Computed properties of Be2SbN3 (Cmc21)

This crystal was built from Be2PN3 (Cmc21; itself a constructed crystal) by replacing P by Sb.

Method
The geometry is from HSE06 (VASP, 520 eV cutoff) under symmetry constraints. Single-point runs followed with MVS (VASP). Values from r2SCAN (VASP) and the machine-learned potential PET-OMat-S follow a separate relaxation.

Computing times, on virtual CPUs of a shared Intel Xeon server
Method | k-points | One run
HSE06 (VASP) | 4×4×4 | not given
r2SCAN (VASP) | 6×6×5 | not given
GLLB-SC (GPAW) | 6×6×5 | 2.7 min on 2 CPUs
MVS (VASP) | 6×6×5 | not given
DD-RSH-CAM (VASP) | 3×3×3 | not given
HSE06+BSE (VASP) | 8×8×7 | not given
PET-OMat-S | n/a | under 1 s on 1 CPU
One run is the wall time to compute the 12-atom cell from scratch, at fixed geometry with those k-points, plus any analysis of its bands, orbitals and charges, which differs between methods. One run of DD-RSH-CAM (VASP) leaves out the run for its permittivity. Semilocal runs correct the energies, forces and stresses of HSE06 (VASP) for a coarse k-mesh, and a single run's time leaves them out. The time of a method with +BSE in its name includes its semilocal bands and screening, but not the run whose gap it borrows.

Spin-orbit coupling is left out of the properties listed below, though the crystal holds Sb. MVS is the meta-GGA “made very simple”, a forerunner of SCAN. The HSE06 k-mesh is coarse, which can put its gap about 0.05 eV off.

Structure
data_Be2SbN3
_symmetry_space_group_name_H-M 'Cmc21'
_symmetry_Int_Tables_number 36
_cell_length_a 9.071
_cell_length_b 5.179
_cell_length_c 4.896
_cell_angle_alpha 90
_cell_angle_beta 90
_cell_angle_gamma 90
loop_
_atom_site_label
_atom_site_fract_x
_atom_site_fract_y
_atom_site_fract_z
Be1 0.179 0.1645 0.4974
N1 0 0.3147 0.4009
N2 0.3171 0.3547 0.3572
Sb1 0 0.6988 0.4884

Be has 4 N at 1.74 to 1.86 Å; Sb has 4 N at 1.95 to 2.03 Å.

Properties
Property | HSE06 | r2SCAN | PET-OMat-S | MVS
Band gap (eV) | 3.23 | 2.32 | n/a | 2.61
Formation energy (eV/atom) | −0.456 | −0.553 | −0.436 | n/a
Volume per atom (Å³) | 9.58 | 9.71 | 9.86 | n/a
Bulk modulus (GPa) | n/a | n/a | 162 | n/a
Harmonic-mean electron mass (m_e) | n/a | 0.320 | n/a | 0.317
Harmonic-mean hole mass (m_e) | n/a | 0.62 | n/a | 0.62

In HSE06 the gap is direct; the valence edge is mainly N p. Excitons were added by the Bethe-Salpeter equation (HSE06+BSE, in VASP), on r2SCAN bands moved rigidly to the gap of HSE06. The equation's k-mesh and limited bands can put its refractive index 5% off, or 10% near the absorption edge. HSE06's gap is often 1 to 3 eV too narrow in a wide-gap crystal, and about 1 eV in a thin film, which puts the excitons too low by as much, and an index up to 15% too high. In HSE06+BSE, the mean refractive index at 589 nm is 2.47.

Stability
At 0 K, PET-OMat-S finds no imaginary vibration at the zone centre.